Relaxed surfaces of CuPd3Fe2Al6 (P4/mmm)

Miller indices refer to the conventional cell with roughly a = 4.2 Å, c = 9.0 Å. A slab's termination, or an adsorbate's site, needn't be the most stable one. Unless it was free, the lattice is the bulk crystal's, which may come from another functional.

A (113) slab (36 Al, 6 Cu, 12 Fe and 18 Pd atoms), relaxed in r2SCAN:
72
Lattice="5.9824 0 0 -2.9912 12.7023 0 0 0 24.9246" pbc="T T F"
Pd 0 2.167 7.125
Al 1.544 4.241 7.099
Al 4.438 4.24 7.098
Al 1.451 0.023 7.16
Al 4.53 0.023 7.158
Pd 2.99 6.377 7.207
Al -1.472 8.523 7.165
Al 1.471 8.523 7.166
Pd -0.001 10.628 7.152
Fe 2.989 2.154 7.26
Cu 0 6.377 7.33
Fe 2.99 10.609 7.282
Al 1.428 2.123 9.223
Al 4.553 2.123 9.222
Fe 0 0.005 9.33
Pd 2.991 0.076 9.301
Pd 0 4.293 9.313
Al 1.544 6.405 9.307
Al 4.439 6.405 9.306
Fe 0 8.473 9.299
Pd 2.991 8.523 9.298
Al -1.426 10.615 9.286
Al 1.426 10.616 9.286
Cu 2.991 4.225 9.369
Cu 0 2.137 11.397
Pd 2.991 2.148 11.382
Pd 0 6.375 11.389
Fe 2.991 6.37 11.407
Al -1.494 8.49 11.407
Al 1.495 8.49 11.408
Fe 0 10.617 11.415
Pd 2.991 10.605 11.386
Al -1.494 12.695 11.385
Al 1.494 12.695 11.384
Al 1.493 4.291 11.452
Al 4.489 4.291 11.452
Pd 0 0.012 13.542
Cu 2.991 0.023 13.527
Al 1.494 2.167 13.539
Al 4.488 2.167 13.541
Fe 0 4.245 13.51
Pd 2.991 4.257 13.539
Al -1.495 6.372 13.517
Al 1.494 6.372 13.517
Pd 0 8.487 13.535
Fe 2.991 8.492 13.517
Al -1.493 10.571 13.472
Al 1.493 10.571 13.472
Pd 0.001 2.083 15.623
Fe 2.991 2.155 15.594
Al 1.426 4.247 15.638
Al 4.556 4.246 15.638
Pd 2.992 6.339 15.627
Fe 0 6.389 15.626
Al -1.544 8.457 15.618
Al 1.544 8.457 15.619
Pd 0.001 10.569 15.612
Cu 2.991 10.637 15.556
Al 1.564 0.037 15.701
Al 4.42 0.037 15.702
Fe 2.993 4.253 17.641
Cu -0.001 8.484 17.594
Fe 0.002 0.005 17.664
Pd 2.992 8.485 17.718
Al 1.54 2.137 17.764
Al 4.444 2.137 17.766
Pd 0.001 4.234 17.773
Al -1.471 6.339 17.759
Al 1.472 6.339 17.76
Al -1.544 10.621 17.825
Al 1.544 10.622 17.826
Pd 0.001 12.695 17.799

A (100) slab (36 Al, 6 Cu, 12 Fe and 18 Pd atoms), relaxed in r2SCAN with the first 24 atoms held:
72
Lattice="8.4604 0 0 -4.2302 8.9901 0 0 0 24.8555" pbc="T T F"
Cu 0 0 11.37
Cu 4.23 0 11.37
Al 2.115 1.54 11.37
Al 6.345 1.54 11.37
Fe 0 2.989 11.37
Fe 4.23 2.989 11.37
Al -2.115 4.495 11.37
Al 2.115 4.495 11.37
Fe 0 6.001 11.37
Fe 4.23 6.001 11.37
Al -2.115 7.45 11.37
Al 2.115 7.45 11.37
Pd 2.115 0 13.485
Pd 6.345 0 13.485
Al 0 1.54 13.485
Al 4.23 1.54 13.485
Pd 2.115 2.998 13.485
Pd 6.345 2.998 13.485
Al 0 4.495 13.485
Al 4.23 4.495 13.485
Pd -2.115 5.992 13.485
Pd 2.115 5.992 13.485
Al 0 7.45 13.485
Al 4.23 7.45 13.485
Al 2.115 1.5 7.009
Al 6.345 1.5 7.009
Al -2.115 4.495 6.968
Al 2.115 4.495 6.968
Al -2.115 7.49 7.009
Al 2.115 7.49 7.009
Cu 0 0 7.201
Cu 4.23 0 7.201
Fe 0 2.986 7.186
Fe 4.23 2.986 7.186
Fe 0 6.004 7.186
Fe 4.23 6.004 7.186
Pd 2.115 2.995 9.22
Pd 6.345 2.995 9.22
Pd -2.115 5.995 9.22
Pd 2.115 5.995 9.22
Pd 2.115 0 9.264
Pd 6.345 0 9.264
Al 0 1.517 9.282
Al 4.23 1.517 9.282
Al 0 4.495 9.316
Al 4.23 4.495 9.316
Al 0 7.473 9.282
Al 4.23 7.473 9.282
Cu 0 0 15.518
Cu 4.23 0 15.518
Al 2.115 1.537 15.641
Al 6.345 1.537 15.641
Fe 0 2.983 15.559
Fe 4.23 2.983 15.559
Al -2.115 4.495 15.644
Al 2.115 4.495 15.644
Fe 0 6.007 15.559
Fe 4.23 6.007 15.559
Al -2.115 7.453 15.641
Al 2.115 7.453 15.641
Al 0 4.495 17.621
Al 4.23 4.495 17.621
Pd 2.115 0 17.657
Pd 6.345 0 17.657
Al 0 1.494 17.687
Al 4.23 1.494 17.687
Pd 2.115 2.989 17.706
Pd 6.345 2.989 17.706
Pd -2.115 6.001 17.706
Pd 2.115 6.001 17.706
Al 0 7.496 17.687
Al 4.23 7.496 17.687

A (001) slab (24 Al, 4 Cu, 8 Fe and 12 Pd atoms), relaxed in r2SCAN:
48
Lattice="5.9824 0 0 0 5.9824 0 0 0 32.2601" pbc="T T F"
Pd 2.991 0 7.201
Cu 2.991 2.991 7.474
Al 1.496 1.414 8.646
Al 4.486 1.414 8.646
Al 1.496 4.569 8.646
Al 4.486 4.569 8.646
Pd 0 2.991 10.009
Fe 0 0 10.09
Fe 2.991 2.991 10.13
Pd 2.991 0 10.251
Al 1.465 1.506 11.622
Al 4.518 1.506 11.622
Al 1.465 4.477 11.622
Al 4.518 4.477 11.622
Fe 0 0 13.14
Pd 2.991 0 13.141
Pd 0 2.991 13.132
Fe 2.991 2.991 13.123
Al 1.498 1.495 14.588
Al 4.485 1.495 14.588
Al 1.498 4.487 14.588
Al 4.485 4.487 14.588
Cu 0 0 16.13
Pd 2.991 0 16.132
Pd 0 2.991 16.128
Cu 2.991 2.991 16.13
Al 1.493 1.496 17.672
Al 4.489 1.496 17.672
Al 1.493 4.486 17.672
Al 4.489 4.486 17.672
Fe 0 0 19.137
Pd 2.991 0 19.128
Pd 0 2.991 19.119
Fe 2.991 2.991 19.12
Al 1.527 1.485 20.638
Al 4.456 1.485 20.638
Al 1.527 4.497 20.638
Al 4.456 4.497 20.638
Pd 0 2.991 22.009
Fe 0 0 22.13
Fe 2.991 2.991 22.17
Pd 2.991 0 22.251
Al 1.495 1.578 23.614
Al 4.487 1.578 23.614
Al 1.495 4.405 23.614
Al 4.487 4.405 23.614
Cu 0 0 24.786
Pd 0 2.991 25.06

A (112) slab (60 Al, 10 Cu, 20 Fe and 30 Pd atoms), relaxed in r2SCAN:
120
Lattice="5.9824 0 0 0 21.5973 0 0 0 26.7312" pbc="T T F"
Al 1.382 4.329 7.277
Al 4.601 4.329 7.277
Pd 2.991 2.424 7.558
Pd 2.991 13.203 7.627
Fe 0 2.348 7.683
Fe 0 13.408 7.753
Al 1.544 0.367 7.993
Al 4.438 0.367 7.993
Al 1.542 11.227 7.995
Al 4.441 11.227 7.995
Pd 0 9.202 8.409
Pd 0 19.929 8.436
Cu 2.991 9.174 8.543
Cu 2.991 19.94 8.552
Al 1.422 7.113 8.719
Al 4.56 7.113 8.719
Al 1.455 17.85 8.701
Al 4.528 17.85 8.701
Pd 2.991 5.119 9.071
Fe 0 15.742 9.062
Pd 2.991 15.862 9.141
Fe 0 5.059 9.204
Al 1.55 2.921 9.655
Al 4.432 2.921 9.655
Al 1.592 13.745 9.656
Al 4.39 13.745 9.656
Fe 2.991 0.826 10.092
Pd 0 0.853 10.067
Fe 2.991 11.618 10.108
Pd 0 11.682 10.061
Al 1.456 9.609 10.481
Al 4.526 9.609 10.481
Al 1.456 20.377 10.493
Al 4.526 20.377 10.493
Cu 0 7.473 10.939
Pd 2.991 7.502 10.857
Cu 0 18.258 10.928
Pd 2.991 18.283 10.873
Al 1.52 5.387 11.24
Al 4.462 5.387 11.24
Al 1.529 16.173 11.223
Al 4.453 16.173 11.223
Fe 2.991 3.348 11.713
Pd 0 3.362 11.693
Fe 2.991 14.139 11.749
Pd 0 14.16 11.675
Al 1.487 1.257 12.134
Al 4.496 1.257 12.134
Al 1.486 12.059 12.138
Al 4.496 12.059 12.138
Fe 0 9.968 12.538
Pd 2.991 9.969 12.523
Fe 0 20.768 12.546
Pd 2.991 20.768 12.529
Al 1.495 7.933 12.978
Al 4.488 7.933 12.978
Al 1.5 18.731 12.973
Al 4.483 18.731 12.973
Pd 0 16.624 13.349
Pd 0 5.829 13.382
Cu 2.991 5.831 13.363
Cu 2.991 16.623 13.368
Al 1.5 3.722 13.758
Al 4.483 3.722 13.758
Al 1.495 14.52 13.753
Al 4.488 14.52 13.753
Fe 0 1.685 14.185
Pd 2.991 1.685 14.202
Fe 0 12.485 14.193
Pd 2.991 12.484 14.208
Al 1.486 10.394 14.593
Al 4.496 10.394 14.593
Al 1.487 21.196 14.597
Al 4.496 21.196 14.597
Fe 2.991 8.314 14.982
Pd 0 19.091 15.038
Fe 2.991 19.105 15.018
Pd 0 8.294 15.056
Al 1.529 6.28 15.509
Al 4.453 6.28 15.509
Al 1.52 17.066 15.491
Al 4.462 17.066 15.491
Cu 0 4.194 15.802
Cu 0 14.98 15.793
Pd 2.991 4.17 15.858
Pd 2.991 14.951 15.875
Al 1.456 2.076 16.238
Al 4.526 2.076 16.238
Al 1.456 12.844 16.25
Al 4.526 12.844 16.25
Fe 2.991 0.03 16.639
Fe 2.991 10.835 16.623
Pd 0 0.003 16.664
Pd 0 10.771 16.67
Al 1.592 8.708 17.075
Al 4.39 8.708 17.075
Al 1.55 19.532 17.076
Al 4.432 19.532 17.076
Fe 0 17.394 17.527
Pd 2.991 6.591 17.591
Fe 0 6.712 17.669
Pd 2.991 17.335 17.66
Al 1.454 4.603 18.029
Al 4.528 4.603 18.029
Al 1.422 15.34 18.012
Al 4.56 15.34 18.012
Cu 2.991 2.514 18.179
Cu 2.991 13.279 18.188
Pd 0 2.524 18.295
Pd 0 13.251 18.322
Al 1.544 0.489 18.738
Al 4.438 0.489 18.738
Al 1.542 11.226 18.736
Al 4.441 11.226 18.736
Fe 0 9.046 18.978
Fe 0 20.105 19.048
Pd 2.991 9.251 19.104
Pd 2.991 20.029 19.173
Al 1.382 18.125 19.454
Al 4.601 18.125 19.454
